Relaxed structures from a DFT study of a C vacancy near the interface of SiO2 on the polar faces of 4H-SiC

They can include metastable forms and reference structures, such as a clean host or a free molecule. Learned potentials proposed many of the starting structures, and made any amorphous part.

A periodic cell (C90H8O63Si120, charge +1, net moment 1 μB), relaxed in r2SCAN:
281
Lattice="11.0972 0 0 -0.4268 11.089 0 -0.8096 0.6209 25.9901" pbc="T T T"
C 4.037 4.669 0.526
C 4.939 1.636 0.647
C 10.884 0.089 0.749
C 7.982 1.036 0.718
C 7.032 3.899 0.745
C 0.991 5.318 0.723
C 6.093 6.892 0.68
C 8.299 9.026 0.685
C 1.91 2.356 0.751
C 10.039 3.045 0.776
C 9.18 6.067 0.79
C 0.247 8.259 0.805
C 5.299 9.792 0.801
C 2.366 10.491 0.765
O 3.175 7.616 1.026
Si 6.611 2.177 1.331
Si 3.633 2.891 1.252
Si 5.736 5.136 1.279
Si 2.746 5.799 1.273
Si 7.843 7.327 1.324
Si 7.058 10.312 1.275
Si 1.484 0.63 1.374
Si 0.627 3.562 1.384
Si 8.744 4.311 1.371
Si -0.231 6.574 1.444
Si 4.926 8.1 1.431
Si 1.892 8.829 1.439
Si 10.01 9.487 1.373
Si 4.056 11.045 1.379
Si 9.657 1.352 1.486
C 6.607 2.147 3.221
C 3.627 2.892 3.171
C 8.742 4.349 3.246
C 5.734 5.109 3.184
C 2.753 5.832 3.166
C 7.877 7.314 3.216
C 7.045 10.305 3.192
C 1.484 0.654 3.255
C 9.616 1.378 3.32
C 0.631 3.601 3.259
C -0.216 6.563 3.291
C 4.885 8.069 3.263
C 1.911 8.799 3.278
C 10.012 9.51 3.254
C 4.047 11.031 3.251
Si 5.322 3.38 3.844
Si 6.186 0.428 3.868
Si 3.194 1.172 3.871
Si 0.221 1.885 3.921
Si 8.31 2.626 3.886
Si 2.345 4.104 3.851
Si 10.448 4.832 3.895
Si 7.446 5.588 3.851
Si 4.464 6.326 3.857
Si 1.49 7.061 3.889
Si 9.583 7.796 3.891
Si 6.614 8.569 3.86
Si 3.617 9.314 3.907
Si 0.617 10.027 3.906
Si 8.738 10.745 3.901
C 5.32 3.375 5.743
C 2.347 4.117 5.748
C 7.447 5.59 5.742
C 4.459 6.335 5.745
C 6.598 8.56 5.748
C 6.177 0.413 5.757
C 3.19 1.166 5.767
C 0.208 1.89 5.793
C 8.304 2.626 5.765
C 10.447 4.842 5.77
C 1.496 7.066 5.767
C 9.588 7.801 5.771
C 3.613 9.3 5.782
C 0.624 10.025 5.788
C 8.731 10.749 5.778
Si 1.486 0.665 6.419
Si 9.584 1.39 6.394
Si 6.594 2.134 6.387
Si 3.621 2.886 6.402
Si 0.641 3.621 6.395
Si 8.731 4.354 6.38
Si 5.738 5.102 6.375
Si 2.766 5.836 6.405
Si -0.218 6.57 6.387
Si 7.87 7.319 6.377
Si 4.892 8.061 6.393
Si 1.909 8.794 6.413
Si 10.011 9.525 6.413
Si 7.023 10.275 6.409
Si 4.045 11.025 6.41
C 7.864 7.327 8.247
C 1.481 0.668 8.301
C 9.579 1.388 8.262
C 6.584 2.124 8.266
C 3.617 2.882 8.294
C 0.645 3.624 8.267
C 8.732 4.354 8.253
C 5.73 5.107 8.253
C 2.761 5.838 8.293
C -0.213 6.578 8.257
C 4.889 8.06 8.279
C 1.907 8.794 8.293
C 10.012 9.531 8.291
C 7.017 10.277 8.295
C 4.038 11.019 8.298
Si 9.162 6.109 8.844
Si 7.876 0.916 8.929
Si 1.911 2.399 8.939
Si 10.039 3.103 8.864
Si 6.995 3.854 8.853
Si 4.037 4.605 8.935
Si 1.052 5.343 8.927
Si 6.166 6.827 8.906
Si 3.19 7.563 8.935
Si 0.197 8.297 8.919
Si 8.297 9.042 8.919
Si 5.311 9.782 8.938
Si 2.333 10.521 8.932
Si -0.664 11.264 8.922
Si 4.886 1.65 8.956
C 10.048 3.093 10.722
C 6.982 3.846 10.702
C 9.159 6.116 10.689
C 7.876 0.921 10.836
C 1.906 2.408 10.841
C 4.037 4.608 10.837
C 1.048 5.341 10.832
C 6.164 6.827 10.8
C 3.19 7.566 10.835
C 0.19 8.293 10.805
C 8.293 9.043 10.81
C 5.307 9.781 10.837
C 2.324 10.522 10.815
C -0.671 11.273 10.81
C 4.879 1.649 10.88
Si 8.729 4.352 11.123
Si 1.469 0.674 11.426
Si 5.769 5.09 11.411
Si -0.261 6.559 11.418
Si 7.879 7.297 11.409
Si 1.893 8.798 11.438
Si 10.01 9.541 11.416
Si 9.584 1.425 11.47
Si 6.604 2.161 11.471
Si 3.599 2.9 11.516
Si 0.6 3.62 11.472
Si 2.761 5.842 11.472
Si 4.898 8.058 11.482
Si 7.018 10.278 11.457
Si 4.019 10.996 11.495
C 8.732 4.337 12.846
C 1.471 0.677 13.28
C 5.809 5.079 13.291
C -0.292 6.533 13.318
C 7.894 7.27 13.303
C 1.871 8.796 13.31
C 10.01 9.558 13.283
C 7.014 10.278 13.342
C 9.579 1.452 13.444
C 6.614 2.174 13.405
C 0.558 3.625 13.421
C 2.776 5.858 13.375
C 4.911 8.053 13.422
C 4.012 10.977 13.412
C 3.577 2.92 13.474
Si 7.631 5.437 13.822
Si 8.35 2.878 13.905
Si 10.19 4.792 13.873
Si 4.545 6.297 13.944
Si 1.414 7.072 13.916
Si 9.589 7.815 13.871
Si 0.612 10.045 13.905
Si 8.722 10.779 13.946
Si 6.16 0.422 13.981
Si 3.158 1.146 13.975
Si 0.219 1.874 14.008
Si 5.34 3.411 13.983
Si 6.653 8.526 13.979
Si 2.239 4.193 14.055
Si 3.548 9.214 14.051
C 8.715 4.407 15.171
H 1.252 7.148 15.362
O 9.525 7.953 15.502
O 6.031 0.408 15.596
O 2.954 1.032 15.607
O 5.492 3.622 15.616
O 4.77 6.162 15.575
O 6.971 8.568 15.612
O 0.665 10.218 15.552
O 8.722 10.527 15.579
O 0.422 1.666 15.669
O 1.977 4.479 15.668
O 3.314 8.935 15.668
Si 8.468 9.016 16.144
Si 1.527 0.554 16.234
H 8.696 4.449 16.257
Si 5.159 4.91 16.542
H 10.38 1.741 17.099
Si 2.371 5.127 17.109
O 2.412 6.743 17.117
Si 3.044 8.242 17.127
Si 6.192 0.742 17.153
O 7.422 1.78 17.295
O 3.851 4.563 17.428
O 6.244 5.281 17.675
O 8.714 8.972 17.713
O 1.65 0.435 17.835
O 4.86 1.461 17.751
O 4.493 8.187 17.826
O 6.038 10.411 17.899
O 9.985 1.529 17.958
O 2.046 9.106 18.067
O 1.458 4.561 18.322
Si 8.572 2.16 18.364
O 8.687 3.781 18.494
O 8.909 6.485 18.687
Si 5.537 9.07 18.666
Si 8.34 7.984 18.929
Si 1.449 10.333 18.936
Si 4.521 2.215 19.147
O 6.731 8.054 19.051
O 2.951 2.573 19.271
Si 5.846 5.042 19.269
O 5.44 3.489 19.435
Si 8.663 5.078 19.465
Si 1.838 3.671 19.634
O 0.013 10.042 19.607
H 4.801 5.942 19.746
O 8.106 1.477 19.76
O 4.836 9.555 20.033
O 7.199 5.225 20.142
O 0.48 2.974 20.187
O 2.468 10.651 20.186
O 4.932 1.165 20.3
O 8.987 8.599 20.262
O 9.768 4.867 20.62
Si 4.021 10.773 20.688
Si 10.031 9.717 20.758
O 2.401 4.615 20.862
Si 8.621 1.182 21.252
Si -0.567 3.595 21.271
O 9.21 11.008 21.279
O 0.991 6.674 21.641
O 9.465 2.486 21.734
O -0.287 9.037 22.003
Si 1.589 5.236 22.119
O 7.315 0.934 22.196
O 4.459 10.71 22.262
O 0.357 4.215 22.477
Si 0.153 7.64 22.634
Si 5.6 11.559 23.072
O 9.973 6.794 23.186
O 2.442 5.534 23.467
O 5.261 1.661 23.837
O 1.182 8.003 23.839
O 8.896 4.446 24.105
O 9.869 2.015 24.323
O 3.99 3.742 24.272
O 4.907 6.137 24.267
O 6.688 8.253 24.289
O 8.722 10.386 24.315
O 6.149 10.675 24.307
O 2.687 1.453 24.364
Si 2.674 8.345 24.391
O 2.564 9.971 24.434
O 0.071 11.115 24.355
Si 9.627 5.88 24.461
Si 3.567 5.245 24.602
Si 4.07 2.224 24.747
Si 5.191 7.681 24.747
Si 7.322 9.69 24.812
Si 1.586 11.178 24.902
Si 9.7 11.591 24.869
Si 8.868 3.096 25.032
O 7.517 2.11 25.311
O -0.044 5.712 25.286
O 8.584 6.767 25.343
H 1.026 2.986 25.645
H 6.255 4.51 25.639
H -0.562 8.851 25.699
H 4.466 10.396 25.699

A periodic cell (C90H8O63Si120, charge -1, net moment 1 μB), relaxed in r2SCAN:
281
Lattice="11.0972 0 0 -0.4268 11.089 0 -0.8096 0.6209 25.9901" pbc="T T T"
C 4.07 4.579 0.494
C 4.93 1.611 0.633
C 7.947 1.022 0.725
C 6.118 6.852 0.654
C 8.271 9.011 0.686
C 10.838 0.101 0.758
C 1.883 2.362 0.76
C 10.021 3.044 0.791
C 7.037 3.882 0.77
C 1.015 5.291 0.785
C 9.203 6.074 0.794
C 0.235 8.279 0.827
C 5.233 9.725 0.783
C 2.31 10.545 0.764
Si 2.841 5.957 1.016
Si 3.621 2.886 1.227
Si 6.989 10.273 1.247
Si 6.59 2.166 1.331
Si 5.719 5.122 1.266
Si 7.822 7.307 1.312
Si 4.024 11.013 1.349
Si 1.45 0.642 1.371
Si 0.62 3.578 1.392
Si 8.744 4.32 1.368
Si -0.198 6.575 1.444
Si 4.711 7.969 1.403
Si 1.966 8.813 1.438
Si 9.995 9.481 1.367
Si 9.619 1.352 1.485
C 2.743 5.87 3.131
C 6.585 2.147 3.226
C 3.61 2.895 3.161
C 5.715 5.112 3.183
C 7.86 7.312 3.214
C 7.016 10.302 3.178
C 4.023 11.03 3.24
C 1.457 0.663 3.26
C 9.592 1.383 3.325
C 0.613 3.602 3.271
C 8.731 4.359 3.251
C -0.226 6.573 3.3
C 4.87 8.071 3.279
C 1.884 8.823 3.318
C 9.989 9.516 3.256
Si 6.159 0.423 3.848
Si 5.3 3.388 3.828
Si 2.336 4.149 3.799
Si 7.424 5.592 3.838
Si 4.428 6.338 3.826
Si 6.578 8.563 3.832
Si 3.174 1.177 3.85
Si 0.203 1.893 3.915
Si 8.29 2.632 3.874
Si 10.441 4.844 3.885
Si 1.497 7.071 3.866
Si 9.569 7.797 3.876
Si 3.599 9.305 3.894
Si 0.601 10.03 3.899
Si 8.711 10.744 3.882
C 5.306 3.379 5.74
C 2.337 4.125 5.734
C 7.434 5.594 5.742
C 4.448 6.337 5.745
C 6.589 8.563 5.744
C 6.162 0.415 5.752
C 3.174 1.17 5.763
C 0.191 1.896 5.797
C 8.289 2.632 5.765
C 10.435 4.849 5.772
C 1.484 7.074 5.77
C 9.574 7.806 5.771
C 3.601 9.307 5.789
C 0.602 10.038 5.798
C 8.712 10.754 5.774
Si 1.471 0.671 6.408
Si 9.57 1.394 6.379
Si 6.578 2.137 6.37
Si 3.604 2.893 6.379
Si 0.635 3.629 6.375
Si 8.72 4.361 6.367
Si 5.722 5.109 6.359
Si 2.756 5.842 6.385
Si -0.224 6.579 6.373
Si 7.858 7.325 6.362
Si 4.88 8.063 6.374
Si 1.895 8.801 6.397
Si 9.996 9.532 6.4
Si 7.007 10.275 6.392
Si 4.029 11.028 6.395
C 7.857 7.33 8.246
C 1.474 0.674 8.304
C 9.57 1.391 8.261
C 6.577 2.127 8.263
C 3.609 2.887 8.29
C 0.639 3.629 8.263
C 8.725 4.357 8.254
C 5.723 5.109 8.252
C 2.753 5.841 8.292
C -0.221 6.582 8.257
C 4.882 8.063 8.278
C 1.899 8.8 8.294
C 10.001 9.535 8.292
C 7.008 10.28 8.293
C 4.03 11.024 8.298
Si 6.988 3.857 8.842
Si 9.156 6.113 8.834
Si 7.868 0.918 8.916
Si 4.878 1.654 8.941
Si 1.905 2.404 8.927
Si 10.034 3.107 8.852
Si 4.029 4.609 8.921
Si 1.047 5.348 8.914
Si 6.159 6.83 8.894
Si 3.183 7.567 8.922
Si 0.19 8.301 8.909
Si 8.289 9.044 8.908
Si 5.303 9.784 8.926
Si 2.326 10.525 8.923
Si -0.671 11.266 8.912
C 10.047 3.095 10.72
C 6.982 3.847 10.699
C 9.157 6.118 10.688
C 7.874 0.922 10.835
C 1.904 2.411 10.84
C 4.035 4.61 10.835
C 1.047 5.344 10.831
C 6.163 6.829 10.797
C 3.189 7.568 10.834
C 0.189 8.296 10.805
C 8.291 9.044 10.809
C 5.306 9.784 10.836
C 2.324 10.525 10.816
C -0.672 11.274 10.81
C 4.877 1.652 10.878
Si 8.729 4.353 11.114
Si 1.469 0.676 11.418
Si 5.768 5.092 11.399
Si -0.262 6.561 11.409
Si 7.878 7.298 11.4
Si 1.893 8.8 11.431
Si 10.009 9.543 11.409
Si 7.017 10.278 11.449
Si 9.583 1.425 11.46
Si 6.603 2.163 11.46
Si 3.598 2.902 11.506
Si 0.6 3.622 11.463
Si 2.761 5.844 11.463
Si 4.898 8.06 11.472
Si 4.019 10.998 11.487
C 8.736 4.337 12.841
C 1.475 0.677 13.278
C 5.813 5.079 13.284
C -0.287 6.533 13.316
C 7.899 7.27 13.302
C 1.877 8.796 13.311
C 10.014 9.558 13.283
C 7.021 10.277 13.341
C 9.582 1.451 13.447
C 6.618 2.174 13.399
C 0.562 3.626 13.422
C 2.781 5.859 13.374
C 4.917 8.054 13.419
C 4.019 10.979 13.413
C 3.581 2.921 13.474
Si 7.634 5.437 13.815
Si 8.353 2.877 13.899
Si 10.193 4.792 13.868
Si 4.552 6.298 13.936
Si 1.419 7.072 13.913
Si 9.594 7.814 13.866
Si 0.617 10.045 13.9
Si 8.727 10.775 13.948
Si 6.17 0.423 13.975
Si 3.163 1.147 13.97
Si 0.224 1.874 14.003
Si 5.346 3.411 13.975
Si 6.66 8.525 13.979
Si 3.557 9.215 14.046
Si 2.245 4.195 14.053
C 8.717 4.406 15.167
H 1.261 7.147 15.361
O 9.535 7.945 15.5
O 0.673 10.215 15.549
O 6.071 0.408 15.594
O 2.963 1.03 15.603
O 5.512 3.623 15.61
O 4.79 6.164 15.569
O 6.983 8.562 15.615
O 8.73 10.516 15.584
O 0.434 1.664 15.667
O 1.992 4.482 15.673
O 3.34 8.939 15.669
Si 1.537 0.55 16.231
Si 8.481 9.005 16.152
H 8.696 4.446 16.253
Si 5.186 4.913 16.533
H 10.403 1.757 17.083
Si 2.399 5.131 17.109
O 2.449 6.748 17.114
Si 3.091 8.244 17.129
Si 6.227 0.733 17.153
O 7.454 1.769 17.32
O 3.88 4.566 17.42
O 4.888 1.452 17.727
O 6.274 5.283 17.666
O 8.743 8.948 17.721
O 4.548 8.176 17.818
O 1.241 11.512 17.829
O 10.024 1.528 17.944
O 6.074 10.401 17.898
O 2.103 9.11 18.074
O 1.499 4.573 18.331
Si 8.613 2.137 18.389
O 8.715 3.76 18.527
O 8.936 6.467 18.712
Si 5.577 9.066 18.679
Si 1.483 10.332 18.941
Si 8.395 7.979 18.965
Si 4.55 2.203 19.126
O 6.782 8.071 19.092
O 2.979 2.559 19.233
Si 5.874 5.033 19.261
O 5.468 3.48 19.406
Si 8.694 5.061 19.497
Si 1.882 3.664 19.636
O 0.052 10.026 19.607
H 4.829 5.934 19.734
O 8.177 1.418 19.773
O 4.846 9.551 20.024
O 7.218 5.212 20.147
O 0.515 2.979 20.17
O 2.497 10.67 20.181
O 4.974 1.155 20.269
O 9.08 8.566 20.29
O 9.791 4.849 20.655
Si 4.048 10.776 20.695
Si -0.968 9.678 20.814
O 2.481 4.567 20.867
Si 8.683 1.135 21.28
Si -0.513 3.581 21.289
O 9.275 10.96 21.314
O 1.088 6.638 21.605
O 9.53 2.451 21.719
O -0.111 9.032 22.021
Si 1.676 5.214 22.127
O 7.359 0.898 22.196
O 4.482 10.727 22.253
O 0.437 4.189 22.471
Si 0.454 7.673 22.706
Si 5.629 11.552 23.085
O -0.878 6.863 23.281
O 2.517 5.567 23.465
O 5.303 1.672 23.817
O 8.904 4.506 24.104
O 3.923 8.182 24.056
O 3.879 3.632 24.167
Si 2.271 8.232 24.196
O 2.75 1.315 24.319
O 9.762 2.048 24.308
O 5.022 5.948 24.301
O 6.638 8.237 24.258
O 8.677 10.389 24.32
O 6.133 10.654 24.314
O -0.026 11.268 24.334
O 2.107 9.828 24.35
Si 9.697 5.916 24.486
Si 3.621 5.138 24.613
Si 4.071 2.155 24.737
Si 5.245 7.509 24.761
Si 7.292 9.655 24.827
Si 1.472 11.17 24.916
Si 9.607 11.636 24.887
Si 8.82 3.153 25.049
O 7.469 2.148 25.322
O -0.05 5.601 25.346
O 8.633 6.817 25.335
O 1.91 7.407 25.522
H 0.985 2.994 25.654
H 6.254 4.497 25.665
H -0.558 8.851 25.721
H 4.366 10.327 25.68

A periodic cell (C90H8O63Si120, charge -2), relaxed in r2SCAN:
281
Lattice="11.0972 0 0 -0.4268 11.089 0 -0.8096 0.6209 25.9901" pbc="T T T"
C 4.02 4.738 0.51
C 8.008 1.139 0.723
C 4.961 1.732 0.655
C 6.06 7.017 0.677
C 8.364 9.087 0.721
C 2.412 10.547 0.696
C 10.916 0.137 0.757
C 1.911 2.398 0.785
C 10.035 3.092 0.786
C 7.03 3.994 0.769
C 0.934 5.272 0.787
C 9.186 6.142 0.793
C 0.344 8.292 0.789
C 5.41 9.96 0.787
Si 3.634 2.981 1.234
Si 2.648 5.973 1.231
Si 7.116 10.404 1.248
Si 6.624 2.258 1.336
Si 5.707 5.247 1.26
Si 7.829 7.401 1.319
Si 2.255 8.614 1.3
Si 4.081 11.114 1.333
Si 1.542 0.637 1.353
Si 0.62 3.578 1.402
Si 8.754 4.381 1.367
Si -0.2 6.628 1.431
Si 4.787 8.316 1.382
Si 10.109 9.503 1.357
Si 9.686 1.402 1.474
C 6.627 2.195 3.232
C 3.647 2.932 3.173
C 5.746 5.162 3.185
C 2.777 5.853 3.204
C 7.903 7.352 3.22
C 1.986 8.791 3.232
C 7.085 10.351 3.191
C 4.074 11.068 3.237
C 1.52 0.671 3.251
C 9.642 1.412 3.319
C 0.648 3.623 3.283
C 8.762 4.392 3.253
C -0.186 6.595 3.296
C 4.931 8.12 3.277
C 10.062 9.536 3.251
Si 6.209 0.461 3.845
Si 3.226 1.201 3.846
Si 5.335 3.429 3.829
Si 2.371 4.146 3.841
Si 7.458 5.63 3.836
Si 4.473 6.384 3.833
Si 6.633 8.605 3.836
Si 0.69 10.016 3.846
Si 0.253 1.901 3.908
Si 8.333 2.661 3.872
Si 10.474 4.867 3.885
Si 1.537 7.091 3.865
Si 9.617 7.824 3.871
Si 3.649 9.333 3.875
Si 8.777 10.77 3.879
C 5.336 3.402 5.746
C 7.462 5.614 5.745
C 4.477 6.363 5.75
C 6.198 0.436 5.754
C 3.212 1.188 5.764
C 0.228 1.902 5.795
C 8.324 2.647 5.766
C 2.362 4.13 5.761
C 10.463 4.862 5.776
C 1.512 7.085 5.772
C 9.607 7.819 5.769
C 6.625 8.587 5.751
C 3.635 9.326 5.784
C 0.656 10.034 5.766
C 8.757 10.768 5.774
Si 1.509 0.673 6.394
Si 9.604 1.406 6.378
Si 6.609 2.155 6.37
Si 3.635 2.904 6.39
Si 0.659 3.635 6.383
Si 8.746 4.376 6.368
Si 5.75 5.129 6.363
Si 2.782 5.855 6.388
Si -0.197 6.59 6.374
Si 7.888 7.344 6.363
Si 4.912 8.087 6.375
Si 1.934 8.809 6.394
Si 10.04 9.542 6.386
Si 7.044 10.295 6.392
Si 4.064 11.042 6.393
C 1.492 0.673 8.296
C 9.588 1.397 8.261
C 6.595 2.134 8.266
C 3.629 2.89 8.299
C 0.651 3.632 8.27
C 8.739 4.363 8.257
C 5.74 5.117 8.258
C 2.771 5.846 8.296
C -0.205 6.586 8.259
C 7.875 7.336 8.25
C 4.901 8.071 8.282
C 1.92 8.803 8.294
C 10.024 9.54 8.284
C 7.028 10.289 8.296
C 4.051 11.03 8.3
Si 7 3.861 8.85
Si 9.17 6.116 8.837
Si 7.884 0.923 8.921
Si 4.896 1.656 8.949
Si 1.92 2.404 8.925
Si 10.045 3.11 8.856
Si 4.044 4.613 8.928
Si 1.062 5.351 8.918
Si 6.174 6.835 8.899
Si 3.2 7.569 8.925
Si 0.206 8.305 8.906
Si 8.306 9.051 8.908
Si 5.321 9.789 8.933
Si 2.345 10.528 8.922
Si -0.654 11.269 8.909
C 10.045 3.089 10.723
C 6.98 3.839 10.709
C 9.159 6.111 10.691
C 7.875 0.917 10.841
C 1.906 2.406 10.835
C 4.037 4.605 10.843
C 1.05 5.341 10.835
C 6.165 6.821 10.804
C 3.191 7.562 10.836
C 0.188 8.292 10.802
C 8.29 9.042 10.812
C 5.307 9.777 10.847
C 2.328 10.522 10.815
C -0.671 11.269 10.808
C 4.881 1.645 10.886
Si 8.727 4.347 11.121
Si 1.469 0.671 11.414
Si 5.768 5.084 11.414
Si -0.263 6.557 11.411
Si 7.879 7.292 11.404
Si 1.892 8.795 11.425
Si 10.006 9.537 11.41
Si 9.582 1.417 11.466
Si 6.602 2.15 11.479
Si 3.596 2.894 11.51
Si 0.598 3.615 11.46
Si 2.763 5.839 11.476
Si 4.896 8.048 11.482
Si 7.013 10.276 11.464
Si 4.02 10.992 11.5
C 8.723 4.322 12.847
C 1.461 0.668 13.27
C 5.804 5.058 13.301
C -0.303 6.523 13.316
C 7.887 7.256 13.301
C 1.86 8.785 13.294
C 9.998 9.545 13.283
C 6.606 2.148 13.426
C 0.547 3.611 13.406
C 2.772 5.845 13.392
C 4.9 8.028 13.43
C 7 10.267 13.36
C 4.003 10.964 13.428
C 9.566 1.433 13.45
C 3.566 2.904 13.469
Si 7.623 5.422 13.825
Si 8.341 2.862 13.909
Si 10.183 4.778 13.867
Si 1.403 7.065 13.91
Si 9.577 7.804 13.877
Si 0.601 10.035 13.886
Si 6.142 0.401 14.04
Si 3.142 1.133 13.979
Si 0.206 1.862 13.998
Si 5.327 3.385 13.986
Si 2.223 4.173 14.049
Si 4.547 6.27 13.978
Si 6.637 8.507 13.973
Si 3.533 9.194 14.048
Si 8.71 10.756 13.965
C 8.713 4.393 15.174
H 1.216 7.16 15.35
O 9.496 7.932 15.51
O 0.641 10.208 15.524
O 2.923 1.026 15.608
O 5.458 3.551 15.621
O 4.803 6.093 15.61
O 6.932 8.53 15.603
O 3.278 8.895 15.648
O 8.694 10.482 15.597
O 0.392 1.654 15.656
O 1.926 4.428 15.658
O 5.559 11.455 15.664
Si 1.491 0.538 16.229
Si 8.417 8.97 16.164
H 8.699 4.432 16.26
Si 5.124 4.813 16.582
H 10.299 1.703 17.116
Si 2.323 5.074 17.101
O 2.37 6.681 17.052
Si 2.954 8.199 17.103
Si 6.103 0.629 17.262
O 7.299 1.713 17.401
O 3.788 4.487 17.419
O 8.581 8.875 17.734
O 6.18 5.04 17.773
O 4.386 8.134 17.817
O 1.138 11.48 17.814
O 4.761 1.234 17.937
O 9.88 1.446 17.947
O 1.865 9.027 17.947
O 5.975 10.291 17.98
O 1.416 4.548 18.326
Si 8.499 2.113 18.411
O 8.675 3.735 18.499
O 8.744 6.428 18.752
Si 5.37 8.989 18.767
Si 1.29 10.233 18.888
Si 8.176 7.931 18.982
O 6.574 7.958 19.108
O 2.853 2.511 19.248
Si 4.361 1.93 19.366
Si 5.755 4.744 19.364
O -0.224 9.964 19.409
Si 8.579 5.003 19.513
O 5.357 3.196 19.58
Si 1.814 3.654 19.642
O 8.076 1.49 19.837
H 4.71 5.659 19.811
O 4.577 9.378 20.079
O 0.433 3.008 20.174
O 7.118 4.998 20.209
O 2.231 10.448 20.15
O 8.809 8.593 20.294
O 4.492 0.907 20.58
O 9.713 4.872 20.649
Si 9.928 9.689 20.69
O 2.418 4.576 20.86
Si 3.719 10.387 21.06
Si 8.647 1.216 21.322
Si -0.558 3.636 21.297
O 9.174 10.997 21.272
O 1.044 6.656 21.591
O 9.537 2.49 21.758
O -0.28 9.023 21.845
Si 1.64 5.244 22.129
O 4.952 10.537 22.261
O 7.416 1.141 22.35
O 0.383 4.249 22.476
Si 0.329 7.739 22.579
Si 2.879 9.239 23.145
Si 5.718 11.602 23.154
O -0.916 6.923 23.265
O 2.494 5.513 23.471
O 1.522 8.305 23.508
O 5.136 1.582 23.814
O 8.951 4.549 24.098
O 4.061 8.556 24.083
O 2.599 10.536 24.089
O 9.8 2.079 24.34
O 4.245 3.854 24.273
O 4.955 6.22 24.289
O 6.722 8.359 24.313
O 8.813 10.399 24.328
O 0.075 11.316 24.297
O 2.554 1.869 24.449
Si 9.715 5.971 24.483
O 6.312 10.853 24.456
Si 3.641 5.297 24.613
Si 4.083 2.341 24.757
Si 5.26 7.744 24.773
Si 7.403 9.753 24.869
Si 1.579 11.469 24.862
Si 9.712 11.668 24.882
Si 8.847 3.2 25.039
O 7.45 2.279 25.311
O 0.011 5.746 25.317
O 8.633 6.835 25.341
H 1.02 3.049 25.682
H 6.255 4.581 25.664
H -0.515 8.857 25.682
H 4.501 10.523 25.691
